Relaxed crystal structures

Pd6TeO8 (Fm-3m), relaxed in r2SCAN+rVV10:
{"group": "Fm-3m", "cell": {"a": 9.576}, "sites": [["Te", "4a", 0, 0, 0], ["Pd", "24d", 0, 0.25, 0.25], ["O", "32f", 0.1397, 0.1397, 0.1397]]}

Pd6TeS8 (Fm-3m), relaxed in r2SCAN+rVV10:
{"group": "Fm-3m", "cell": {"a": 11.166}, "sites": [["Te", "4a", 0, 0, 0], ["Pd", "24d", 0, 0.25, 0.25], ["S", "32f", 0.1439, 0.1439, 0.1439]]}

NiPdS3 (P21/m), relaxed in r2SCAN+rVV10:
{"group": "P2_1/m", "cell": {"a": 5.484, "b": 5.657, "c": 6.292, "beta": 96.09}, "sites": [["Pd", "2a", 0, 0, 0], ["Ni", "2b", 0.5, 0, 0], ["S", "2e", 0.2992, 0.25, 0.1954], ["S", "4f", 0.2367, 0.065, 0.7204]]}
